Relaxed structures: Ti5B6

In Ti5B6, every B atom was replaced by C, Al, P or Ga. Each began in the structure of Ti5B6, and the atoms and the lattice relaxed within its symmetry.

Ti5B6 (Cmmm), relaxed in PBEsol (VASP):
{"group": "Cmmm", "cell": {"a": 3.027, "b": 22.084, "c": 3.236}, "sites": [["B", "4i", 0, 0.2723, 0], ["B", "4j", 0, 0.0818, 0.5], ["B", "4j", 0, 0.4602, 0.5], ["Ti", "2a", 0, 0, 0], ["Ti", "4i", 0, 0.3854, 0], ["Ti", "4j", 0, 0.1948, 0.5]]}

Ti5C6 (Cmmm), unstable to distortion according to a learned potential, relaxed in PBEsol (VASP):
{"group": "Cmmm", "cell": {"a": 3.074, "b": 23.454, "c": 2.943}, "sites": [["C", "4i", 0, 0.294, 0], ["C", "4j", 0, 0.1135, 0.5], ["C", "4j", 0, 0.4694, 0.5], ["Ti", "2a", 0, 0, 0], ["Ti", "4i", 0, 0.3928, 0], ["Ti", "4j", 0, 0.2001, 0.5]]}

Ti5Al6 (Cmmm), relaxed in PBEsol (VASP):
{"group": "Cmmm", "cell": {"a": 4.198, "b": 28.352, "c": 2.962}, "sites": [["Al", "4i", 0, 0.2765, 0], ["Al", "4j", 0, 0.0935, 0.5], ["Al", "4j", 0, 0.4562, 0.5], ["Ti", "2a", 0, 0, 0], ["Ti", "4i", 0, 0.3715, 0], ["Ti", "4j", 0, 0.1887, 0.5]]}

Ti5P6 (Cmmm), unstable to distortion according to a learned potential, relaxed in PBEsol (VASP):
{"group": "Cmmm", "cell": {"a": 3.377, "b": 28.998, "c": 3.387}, "sites": [["P", "4i", 0, 0.2975, 0], ["P", "4j", 0, 0.1234, 0.5], ["P", "4j", 0, 0.4615, 0.5], ["Ti", "2a", 0, 0, 0], ["Ti", "4i", 0, 0.3995, 0], ["Ti", "4j", 0, 0.2062, 0.5]]}

Ti5Ga6 (Cmmm), relaxed in PBEsol (VASP):
{"group": "Cmmm", "cell": {"a": 4.053, "b": 27.792, "c": 3.027}, "sites": [["Ga", "4i", 0, 0.2777, 0], ["Ga", "4j", 0, 0.0947, 0.5], ["Ga", "4j", 0, 0.4566, 0.5], ["Ti", "2a", 0, 0, 0], ["Ti", "4i", 0, 0.3728, 0], ["Ti", "4j", 0, 0.1898, 0.5]]}

Ti5C6 (Cmmm), held on the lattice of Ti5B6, relaxed in r2SCAN (VASP):
{"group": "Cmmm", "cell": {"a": 3.041, "b": 22.231, "c": 3.267}, "sites": [["C", "4i", 0, 0.2937, 0], ["C", "4j", 0, 0.1096, 0.5], ["C", "4j", 0, 0.4682, 0.5], ["Ti", "2a", 0, 0, 0], ["Ti", "4i", 0, 0.3925, 0], ["Ti", "4j", 0, 0.199, 0.5]]}

Ti5C6 (Cmmm), held on the lattice of Ti5B6, relaxed in PBEsol (VASP):
{"group": "Cmmm", "cell": {"a": 3.027, "b": 22.084, "c": 3.236}, "sites": [["C", "4i", 0, 0.2914, 0], ["C", "4j", 0, 0.1073, 0.5], ["C", "4j", 0, 0.4674, 0.5], ["Ti", "2a", 0, 0, 0], ["Ti", "4i", 0, 0.3925, 0], ["Ti", "4j", 0, 0.1987, 0.5]]}
